Relaxed crystal structures

Cu3Zn2O5 (I4/mmm), relaxed in r2SCAN:
{"group": "I4/mmm", "cell": {"a": 2.837, "c": 24.725}, "sites": [["Cu", "2a", 0, 0, 0], ["Cu", "4e", 0, 0, 0.3964], ["Zn", "4e", 0, 0, 0.2025], ["O", "2b", 0, 0, 0.5], ["O", "4e", 0, 0, 0.1063], ["O", "4e", 0, 0, 0.2962]]}

Cu3Zn2O5 (P42/mmc), relaxed in r2SCAN:
{"group": "P4_2/mmc", "cell": {"a": 2.984, "c": 25.169}, "sites": [["Cu", "2c", 0, 0.5, 0], ["Cu", "4i", 0, 0.5, 0.1999], ["Zn", "4i", 0, 0.5, 0.4001], ["O", "4g", 0, 0, 0.0503], ["O", "4h", 0.5, 0.5, 0.1496], ["O", "2f", 0.5, 0.5, 0.25]]}

Cu3Zn2O5 (P-1), relaxed in r2SCAN:
{"group": "P-1", "cell": {"a": 2.988, "b": 5.773, "c": 13.46, "alpha": 83.51, "beta": 79.14, "gamma": 91.5}, "sites": [["Cu", "1a", 0, 0, 0], ["Cu", "1e", 0.5, 0.5, 0], ["Cu", "2i", 0.7702, 0.7101, 0.1877], ["Cu", "2i", 0.2756, 0.2105, 0.1946], ["Zn", "2i", 0.1052, 0.9006, 0.3823], ["Zn", "2i", 0.5832, 0.3892, 0.4081], ["O", "2i", 0.467, 0.1722, 0.0496], ["O", "2i", 0.24, 0.8828, 0.2343], ["O", "2i", 0.2968, 0.532, 0.1432], ["O", "2i", 0.1285, 0.2442, 0.3454], ["O", "2i", 0.5459, 0.7169, 0.4411]]}

Cu3Zn2O5 (P2/m), relaxed in r2SCAN:
{"group": "P2/m", "cell": {"a": 5.468, "b": 2.998, "c": 13.529, "beta": 96.21}, "sites": [["Cu", "1a", 0, 0, 0], ["Cu", "1e", 0.5, 0.5, 0], ["Cu", "2m", 0.2609, 0, 0.2012], ["Cu", "2n", 0.2445, 0.5, 0.8129], ["Zn", "2m", 0.1738, 0, 0.624], ["Zn", "2n", 0.3367, 0.5, 0.4098], ["O", "2m", 0.0671, 0, 0.8645], ["O", "2m", 0.1637, 0, 0.3399], ["O", "2m", 0.3359, 0, 0.0606], ["O", "2m", 0.4004, 0, 0.751], ["O", "2n", 0.3002, 0.5, 0.5545]]}

CuO (P4/mbm), relaxed in r2SCAN:
{"group": "P4/mbm", "cell": {"a": 5.275, "c": 2.916}, "sites": [["Cu", "2a", 0, 0, 0], ["Cu", "2c", 0, 0.5, 0.5], ["O", "4g", 0.1741, 0.6741, 0]]}

Cu3Zn2O5 (P2/m), relaxed in r2SCAN:
{"group": "P2/m", "cell": {"a": 5.481, "b": 2.99, "c": 54.55, "beta": 92.66}, "sites": [["Cu", "2m", 0.0676, 0, 0.2176], ["Cu", "2m", 0.1184, 0, 0.0242], ["Cu", "2m", 0.1719, 0, 0.8306], ["Cu", "2m", 0.2977, 0, 0.2671], ["Cu", "2m", 0.355, 0, 0.0726], ["Cu", "2m", 0.4082, 0, 0.879], ["Cu", "2n", 0.0917, 0.5, 0.121], ["Cu", "2n", 0.145, 0.5, 0.9274], ["Cu", "2n", 0.1981, 0.5, 0.7355], ["Cu", "2n", 0.3284, 0.5, 0.1693], ["Cu", "2n", 0.3817, 0.5, 0.9758], ["Cu", "2n", 0.4358, 0.5, 0.7822], ["Zn", "2m", 0.1169, 0, 0.3767], ["Zn", "2m", 0.1683, 0, 0.4813], ["Zn", "2m", 0.369, 0, 0.5874], ["Zn", "2m", 0.4254, 0, 0.6874], ["Zn", "2n", 0.0923, 0.5, 0.323], ["Zn", "2n", 0.1387, 0.5, 0.4294], ["Zn", "2n", 0.3436, 0.5, 0.5354], ["Zn", "2n", 0.3938, 0.5, 0.6385], ["O", "2m", 0.0169, 0, 0.7485], ["O", "2m", 0.0293, 0, 0.0581], ["O", "2m", 0.0825, 0, 0.8645], ["O", "2m", 0.1542, 0, 0.1837], ["O", "2m", 0.1982, 0, 0.5172], ["O", "2m", 0.2074, 0, 0.9903], ["O", "2m", 0.2199, 0, 0.3042], ["O", "2m", 0.2412, 0, 0.6204], ["O", "2m", 0.2602, 0, 0.7966], ["O", "2m", 0.266, 0, 0.1065], ["O", "2m", 0.2699, 0, 0.4105], ["O", "2m", 0.3192, 0, 0.9129], ["O", "2m", 0.3721, 0, 0.7221], ["O", "2m", 0.3905, 0, 0.2324], ["O", "2m", 0.4441, 0, 0.0387], ["O", "2m", 0.4972, 0, 0.8452], ["O", "2n", 0.2196, 0.5, 0.5688], ["O", "2n", 0.2464, 0.5, 0.3575], ["O", "2n", 0.2598, 0.5, 0.6713], ["O", "2n", 0.2958, 0.5, 0.4629]]}

Cu3Zn2O5 (P2), relaxed in r2SCAN:
{"group": "P2", "cell": {"a": 6.651, "b": 4.267, "c": 31.645, "beta": 92.94}, "sites": [["Zn", "2e", 0.2493, 0.146, -0.0002], ["Zn", "2e", 1.0136, 0.6532, 0.0531], ["Zn", "2e", 0.5121, 0.6402, 0.0517], ["Zn", "2e", 0.7736, 0.1468, 0.104], ["Zn", "2e", 0.2778, 0.1453, 0.104], ["Zn", "2e", 0.5415, 0.6869, 0.157], ["Zn", "2e", 0.0359, 0.6113, 0.1566], ["Zn", "2e", 0.3245, 0.25, 0.2116], ["Cu", "2e", 0.8083, 0.1973, 0.2102], ["Cu", "2e", 0.1258, 0.7232, 0.2623], ["Cu", "2e", 0.6294, 0.7267, 0.2607], ["Cu", "2e", 0.9511, 0.23, 0.3088], ["Cu", "2e", 0.4524, 0.2326, 0.3099], ["Cu", "2e", 0.777, 0.7308, 0.3569], ["Cu", "2e", 0.276, 0.7315, 0.3569], ["Cu", "2e", 0.601, 0.2308, 0.4046], ["Cu", "2e", 0.1011, 0.2309, 0.4045], ["Cu", "2e", 0.4255, 0.731, 0.4523], ["Cu", "2e", 0.9256, 0.7311, 0.4523], ["Cu", "2e", 0.25, 0.2311, 0.5], ["O", "1a", 0, -0.103, 0], ["O", "1c", 0.5, -0.1007, 0], ["O", "2e", 0.7659, 0.4005, 0.0522], ["O", "2e", 0.2596, 0.3987, 0.0518], ["O", "2e", 0.526, -0.0979, 0.1023], ["O", "2e", 1.0256, -0.1032, 0.1075], ["O", "2e", 0.3028, 0.4168, 0.1533], ["O", "2e", 0.7711, 0.3999, 0.1554], ["O", "2e", 1.0471, 0.4492, 0.2169], ["O", "2e", 0.5507, -0.0448, 0.2081], ["O", "2e", 0.875, -0.0389, 0.261], ["O", "2e", 0.3808, 0.5056, 0.263], ["O", "2e", 0.7032, 0.4631, 0.3094], ["O", "2e", 0.2009, -0.0003, 0.3091], ["O", "2e", 0.5263, -0.0375, 0.357], ["O", "2e", 0.0268, 0.4979, 0.3567], ["O", "2e", 0.3509, 0.4635, 0.4046], ["O", "2e", 0.8511, -0.0014, 0.4046], ["O", "2e", 0.1755, -0.0364, 0.4523], ["O", "2e", 0.6755, 0.4987, 0.4523], ["O", "1b", 0, 0.4636, 0.5], ["O", "1d", 0.5, -0.0014, 0.5]]}

Cu3Zn2O5 (P2), relaxed in r2SCAN:
{"group": "P2", "cell": {"a": 6.671, "b": 4.221, "c": 32.036, "beta": 94.55}, "sites": [["Zn", "2e", 0.2502, 0.1505, -0.0004], ["Zn", "2e", 0.0201, 0.6494, 0.0516], ["Zn", "2e", 0.5194, 0.6507, 0.0521], ["Zn", "2e", 0.7894, 0.1552, 0.1046], ["Zn", "2e", 0.2899, 0.146, 0.1036], ["Zn", "2e", 0.5613, 0.6579, 0.1567], ["Zn", "2e", 0.0568, 0.646, 0.1546], ["Zn", "2e", 0.3292, 0.2057, 0.208], ["Cu", "2e", 0.8314, 0.1092, 0.2069], ["Cu", "2e", 0.1221, 0.7586, 0.2597], ["Cu", "2e", 0.6087, 0.6989, 0.2593], ["Cu", "2e", 0.9325, 0.2196, 0.3094], ["Cu", "2e", 0.4312, 0.2224, 0.309], ["Cu", "2e", 0.7652, 0.716, 0.3566], ["Cu", "2e", 0.2668, 0.7232, 0.358], ["Cu", "2e", 0.5894, 0.2212, 0.4047], ["Cu", "2e", 0.0881, 0.2153, 0.4046], ["Cu", "2e", 0.4222, 0.7163, 0.4524], ["Cu", "2e", 0.9223, 0.7187, 0.4523], ["Cu", "2e", 0.2498, 0.2177, 0.5], ["O", "1a", 0, 0.9029, 0], ["O", "1c", 0.5, 0.9013, 0], ["O", "2e", 0.7696, 0.4025, 0.0524], ["O", "2e", 0.27, 0.4007, 0.0517], ["O", "2e", 0.5422, 0.9019, 0.1041], ["O", "2e", 0.0369, 0.9036, 0.1032], ["O", "2e", 0.3108, 0.4158, 0.1535], ["O", "2e", 0.8084, 0.3916, 0.1586], ["O", "2e", 0.0961, 0.9277, 0.2026], ["O", "2e", 0.5615, 0.9271, 0.2072], ["O", "2e", 0.8578, 0.9326, 0.2634], ["O", "2e", 0.3506, 0.4767, 0.2583], ["O", "2e", 0.6804, 0.4533, 0.3087], ["O", "2e", 0.185, -0.0086, 0.3121], ["O", "2e", 0.5178, 0.954, 0.3567], ["O", "2e", 0.0145, 0.4871, 0.3569], ["O", "2e", 0.3387, 0.4498, 0.4051], ["O", "2e", 0.8384, -0.0159, 0.4048], ["O", "2e", 0.1723, 0.9516, 0.4521], ["O", "2e", 0.6725, 0.4837, 0.4522], ["O", "1b", 0, 0.451, 0.5], ["O", "1d", 0.5, -0.0152, 0.5]]}

Cu3Zn2O5 (C2), relaxed in r2SCAN:
{"group": "C2", "cell": {"a": 10.723, "b": 4.211, "c": 40.25, "beta": 98.41}, "sites": [["Zn", "4c", 0.0731, 0.6493, 0.0392], ["Zn", "4c", 0.0032, 0.15, 0.0912], ["Zn", "4c", 0.935, 0.6553, 0.144], ["Zn", "4c", 0.8672, 0.1738, 0.1968], ["Zn", "4c", 0.8574, 0.1486, 0.013], ["Zn", "4c", 0.7883, 0.6482, 0.0654], ["Zn", "4c", 0.7188, 0.1458, 0.1177], ["Zn", "4c", 0.6483, 0.6378, 0.1691], ["Cu", "4c", 0.7981, 0.7614, 0.2481], ["Cu", "4c", 0.7583, 0.2139, 0.2989], ["Cu", "4c", 0.7261, 0.7204, 0.346], ["Cu", "4c", 0.6963, 0.2139, 0.3936], ["Cu", "4c", 0.6634, 0.7197, 0.4409], ["Cu", "4c", 0.6336, 0.2141, 0.4883], ["Cu", "4c", 0.5743, 0.123, 0.2212], ["Cu", "4c", 0.5215, 0.7259, 0.2746], ["Cu", "4c", 0.4926, 0.2153, 0.3225], ["Cu", "4c", 0.4617, 0.7198, 0.3696], ["Cu", "4c", 0.429, 0.2141, 0.4169], ["Cu", "4c", 0.3992, 0.7198, 0.4643], ["O", "2a", 0, 0.9042, 0], ["O", "4c", 0.9304, 0.4046, 0.0521], ["O", "4c", 0.8616, 0.9045, 0.1045], ["O", "4c", 0.7934, 0.4063, 0.1562], ["O", "4c", 0.7206, 0.9229, 0.2046], ["O", "4c", 0.6571, 0.9774, 0.2638], ["O", "4c", 0.6253, 0.4858, 0.3102], ["O", "4c", 0.5941, 0.9865, 0.3579], ["O", "4c", 0.5626, 0.4843, 0.4052], ["O", "4c", 0.5313, 0.9873, 0.4526], ["O", "2b", 0, 0.9844, 0.5], ["O", "4c", 0.2154, 0.4037, 0.0262], ["O", "4c", 0.1459, 0.9033, 0.0785], ["O", "4c", 0.0751, 0.4036, 0.1305], ["O", "4c", 0.0068, 0.9013, 0.1846], ["O", "4c", 0.9184, 0.4538, 0.2366], ["O", "4c", 0.8935, 0.9542, 0.2877], ["O", "4c", 0.8585, 0.4532, 0.3345], ["O", "4c", 0.8294, 0.9521, 0.3813], ["O", "4c", 0.7958, 0.4521, 0.4292], ["O", "4c", 0.7668, 0.952, 0.476]]}

Cu3Zn2O5 (C2), relaxed in r2SCAN:
{"group": "C2", "cell": {"a": 10.903, "b": 3.804, "c": 10.882, "beta": 87.75}, "sites": [["Zn", "4c", 0.0469, 0.174, 0.1539], ["Zn", "4c", 0.8471, 0.6426, 0.0482], ["Cu", "4c", 0.9387, 0.7629, 0.3495], ["Cu", "4c", 0.7374, 0.1263, 0.2487], ["Cu", "4c", 0.6419, 0.7261, 0.4521], ["O", "4c", 0.8929, 0.9216, 0.1881], ["O", "4c", 0.7874, 0.9873, 0.4083], ["O", "4c", 0.1952, 0.8935, 0.1052], ["O", "4c", 0.0731, 0.4571, 0.3052], ["O", "2b", 0, 0.9466, 0.5], ["O", "2a", 0, 0.402, 0]]}

Cu3Zn2O5 (C2/m), relaxed in r2SCAN:
{"group": "C2/m", "cell": {"a": 15.8, "b": 3.962, "c": 3.211, "beta": 96.79}, "sites": [["Cu", "2a", 0, 0, 0], ["Cu", "4i", 0.1977, 0, 0.1454], ["Zn", "4i", 0.5988, 0, 0.5721], ["O", "2b", 0, 0.5, 0], ["O", "4i", 0.0977, 0, 0.4298], ["O", "4i", 0.3063, 0, 0.9186]]}

Cu3Zn2O5 (P1), relaxed in r2SCAN:
{"group": "P1", "cell": {"a": 3.338, "b": 5.208, "c": 50.174, "alpha": 88.23, "beta": 88.09, "gamma": 89.26}, "sites": [["Cu", "1a", 0, 0, 0], ["Cu", "1a", 0.4999, 0.5002, 0], ["Cu", "1a", 0.4775, 0.9584, 0.0468], ["Cu", "1a", 0.9777, 0.4582, 0.0468], ["Cu", "1a", 0.9553, 0.9172, 0.0933], ["Cu", "1a", 0.4553, 0.4174, 0.0933], ["Cu", "1a", 0.4328, 0.8743, 0.1401], ["Cu", "1a", 0.9328, 0.3737, 0.1401], ["Cu", "1a", 0.9122, 0.8295, 0.1865], ["Cu", "1a", 0.4115, 0.3302, 0.1865], ["Cu", "1a", 0.3911, 0.7843, 0.2333], ["Cu", "1a", 0.8901, 0.2768, 0.2332], ["Cu", "1a", 0.9401, 0.6963, 0.284], ["Cu", "1a", 0.5223, 0.041, 0.9536], ["Cu", "1a", 0.0223, 0.5408, 0.9536], ["Cu", "1a", 0.0446, 0.0833, 0.9068], ["Cu", "1a", 0.5445, 0.5835, 0.9068], ["Cu", "1a", 0.567, 0.1261, 0.8604], ["Cu", "1a", 0.0671, 0.6261, 0.8603], ["Cu", "1a", 0.0879, 0.1727, 0.8135], ["Cu", "1a", 0.5884, 0.6731, 0.8136], ["Cu", "1a", 0.6089, 0.22, 0.7674], ["Cu", "1a", 0.1095, 0.7249, 0.767], ["Cu", "1a", 0.0832, 0.307, 0.7174], ["Zn", "1a", 0.3482, 0.2357, 0.2799], ["Zn", "1a", 0.8454, 0.1791, 0.3312], ["Zn", "1a", 0.3606, 0.6795, 0.3406], ["Zn", "1a", 0.3279, 0.1622, 0.3834], ["Zn", "1a", 0.8266, 0.6601, 0.3973], ["Zn", "1a", 0.8039, 0.1457, 0.4371], ["Zn", "1a", 0.2976, 0.6416, 0.4528], ["Zn", "1a", 0.2775, 0.1293, 0.4916], ["Zn", "1a", 0.7702, 0.6244, 0.5078], ["Zn", "1a", 0.75, 0.1137, 0.5466], ["Zn", "1a", 0.2438, 0.6081, 0.5621], ["Zn", "1a", 0.221, 0.0993, 0.6022], ["Zn", "1a", 0.7194, 0.5922, 0.6156], ["Zn", "1a", 0.6891, 0.0831, 0.6592], ["Zn", "1a", 0.2039, 0.5695, 0.6667], ["Zn", "1a", 0.6734, 0.7755, 0.7191], ["O", "1a", 0.7081, 0.2294, 0.0237], ["O", "1a", 0.7695, 0.729, 0.0232], ["O", "1a", 0.1862, 0.188, 0.0703], ["O", "1a", 0.2467, 0.6877, 0.0698], ["O", "1a", 0.6619, 0.146, 0.1169], ["O", "1a", 0.7266, 0.6455, 0.1164], ["O", "1a", 0.1383, 1.1023, 0.1636], ["O", "1a", 0.2054, 0.6022, 0.1629], ["O", "1a", 0.6128, 1.0561, 0.2105], ["O", "1a", 0.691, 0.5551, 0.2091], ["O", "1a", 0.0775, 0.9908, 0.2592], ["O", "1a", 0.17, 0.511, 0.2536], ["O", "1a", 0.8024, 0.3535, 0.2969], ["O", "1a", 0.291, 0.7703, 0.9765], ["O", "1a", 0.2312, 0.2706, 0.977], ["O", "1a", 0.815, 0.8119, 0.9299], ["O", "1a", 0.7519, 0.3123, 0.9304], ["O", "1a", 0.3377, 0.8544, 0.8833], ["O", "1a", 0.2736, 0.3548, 0.8838], ["O", "1a", 0.864, -0.101, 0.8366], ["O", "1a", 0.7918, 0.3992, 0.8373], ["O", "1a", 0.3873, -0.0535, 0.7897], ["O", "1a", 0.3075, 0.4479, 0.7911], ["O", "1a", 0.9293, 0.015, 0.7413], ["O", "1a", 0.8229, 0.4937, 0.7465], ["O", "1a", 0.2094, 0.6511, 0.7037], ["O", "1a", 0.8674, 0.8129, 0.3224], ["O", "1a", 0.3323, 0.3025, 0.3468], ["O", "1a", 0.3336, 0.7838, 0.3794], ["O", "1a", 0.8172, 0.279, 0.4], ["O", "1a", 0.8041, 0.765, 0.4353], ["O", "1a", 0.2931, 0.26, 0.4542], ["O", "1a", 0.2765, 0.7483, 0.4905], ["O", "1a", 0.7666, 0.2427, 0.509], ["O", "1a", 0.7498, 0.7329, 0.5452], ["O", "1a", 0.2389, 0.2265, 0.5642], ["O", "1a", 0.2251, 0.7197, 0.5993], ["O", "1a", 0.7093, 0.2118, 0.6202], ["O", "1a", 0.7084, 0.7101, 0.6524], ["O", "1a", 0.1755, 0.1948, 0.6774]]}

Cu3Zn2O5 (P222), relaxed in r2SCAN:
{"group": "P222", "cell": {"a": 4.019, "b": 44.393, "c": 5.031}, "sites": [["Zn", "4u", 0.7503, 0.0261, 0.25], ["Zn", "4u", 0.2517, 0.0784, 0.2505], ["Zn", "4u", 0.7549, 0.1306, 0.2494], ["Zn", "4u", 0.2681, 0.1829, 0.2564], ["Cu", "4u", 0.8083, 0.2346, 0.2552], ["Cu", "4u", 0.2498, 0.2866, 0.2477], ["Cu", "4u", 0.7492, 0.3338, 0.2496], ["Cu", "4u", 0.2512, 0.3813, 0.2492], ["Cu", "4u", 0.7489, 0.4287, 0.2493], ["Cu", "4u", 0.2511, 0.4763, 0.2493], ["O", "1a", 0, 0, 0], ["O", "2o", 0.5, 0.0522, 0], ["O", "2m", 0, 0.1043, 0], ["O", "2o", 0.5, 0.1563, 0], ["O", "2m", 0, 0.2054, 0], ["O", "2m", 0, 0.2625, 0], ["O", "2o", 0.5, 0.3101, 0], ["O", "2m", 0, 0.3576, 0], ["O", "2o", 0.5, 0.405, 0], ["O", "2m", 0, 0.4525, 0], ["O", "1e", 0.5, 0.5, 0], ["O", "1f", 0.5, 0, 0.5], ["O", "2n", 0, 0.0523, 0.5], ["O", "2p", 0.5, 0.1048, 0.5], ["O", "2n", 0, 0.1572, 0.5], ["O", "2p", 0.5, 0.2119, 0.5], ["O", "2n", 0, 0.264, 0.5], ["O", "2p", 0.5, 0.3101, 0.5], ["O", "2n", 0, 0.3576, 0.5], ["O", "2p", 0.5, 0.405, 0.5], ["O", "2n", 0, 0.4525, 0.5], ["O", "1h", 0.5, 0.5, 0.5]]}

Cu3Zn2O5 (P-4m2), relaxed in r2SCAN:
{"group": "P-4m2", "cell": {"a": 2.98, "c": 100.79}, "sites": [["Cu", "2g", 0, 0.5, 0.9875], ["Cu", "2g", 0, 0.5, 0.0376], ["Cu", "2g", 0, 0.5, 0.9374], ["Cu", "2g", 0, 0.5, 0.0877], ["Cu", "2g", 0, 0.5, 0.8873], ["Cu", "2g", 0, 0.5, 0.1378], ["Cu", "2g", 0, 0.5, 0.8372], ["Cu", "2g", 0, 0.5, 0.1879], ["Cu", "2g", 0, 0.5, 0.7871], ["Cu", "2g", 0, 0.5, 0.238], ["Cu", "2g", 0, 0.5, 0.737], ["Cu", "2g", 0, 0.5, 0.2881], ["Zn", "2g", 0, 0.5, 0.6869], ["Zn", "2g", 0, 0.5, 0.338], ["Zn", "2g", 0, 0.5, 0.6371], ["Zn", "2g", 0, 0.5, 0.3878], ["Zn", "2g", 0, 0.5, 0.5872], ["Zn", "2g", 0, 0.5, 0.4377], ["Zn", "2g", 0, 0.5, 0.5374], ["Zn", "2g", 0, 0.5, 0.4875], ["O", "1a", 0, 0, 0], ["O", "2e", 0, 0, 0.0251], ["O", "2e", 0, 0, 0.0501], ["O", "2e", 0, 0, 0.0752], ["O", "2e", 0, 0, 0.1002], ["O", "2e", 0, 0, 0.1253], ["O", "2e", 0, 0, 0.1503], ["O", "2e", 0, 0, 0.1754], ["O", "2e", 0, 0, 0.2004], ["O", "2e", 0, 0, 0.2255], ["O", "2e", 0, 0, 0.2505], ["O", "2e", 0, 0, 0.2755], ["O", "2e", 0, 0, 0.3007], ["O", "2f", 0.5, 0.5, 0.3255], ["O", "2e", 0, 0, 0.3505], ["O", "2f", 0.5, 0.5, 0.3754], ["O", "2e", 0, 0, 0.4003], ["O", "2f", 0.5, 0.5, 0.4252], ["O", "2e", 0, 0, 0.4502], ["O", "2f", 0.5, 0.5, 0.4751], ["O", "1d", 0, 0, 0.5]]}

Cu3Zn2O5 (C2/m), relaxed in r2SCAN+rVV10:
{"group": "C2/m", "cell": {"a": 15.703, "b": 3.965, "c": 3.18, "beta": 97.09}, "sites": [["Cu", "2a", 0, 0, 0], ["Cu", "4i", 0.1982, 0, 0.1504], ["Zn", "4i", 0.5989, 0, 0.5755], ["O", "2b", 0, 0.5, 0], ["O", "4i", 0.0979, 0, 0.4375], ["O", "4i", 0.3057, 0, 0.9091]]}

Cu3Zn2O5 (P-4m2), relaxed in r2SCAN:
{"group": "P-4m2", "cell": {"a": 2.98, "c": 50.395}, "sites": [["Cu", "2g", 0, 0.5, 0.025], ["Cu", "2g", 0, 0.5, 0.1252], ["Cu", "2g", 0, 0.5, 0.2254], ["Cu", "2g", 0, 0.5, 0.7245], ["Cu", "2g", 0, 0.5, 0.8247], ["Cu", "2g", 0, 0.5, 0.9249], ["Zn", "2g", 0, 0.5, 0.3255], ["Zn", "2g", 0, 0.5, 0.4252], ["Zn", "2g", 0, 0.5, 0.5249], ["Zn", "2g", 0, 0.5, 0.6246], ["O", "1a", 0, 0, 0], ["O", "1d", 0, 0, 0.5], ["O", "2e", 0, 0, 0.0501], ["O", "2e", 0, 0, 0.1002], ["O", "2e", 0, 0, 0.1503], ["O", "2e", 0, 0, 0.2004], ["O", "2e", 0, 0, 0.2504], ["O", "2e", 0, 0, 0.3007], ["O", "2e", 0, 0, 0.4003], ["O", "2f", 0.5, 0.5, 0.3505], ["O", "2f", 0.5, 0.5, 0.4501]]}
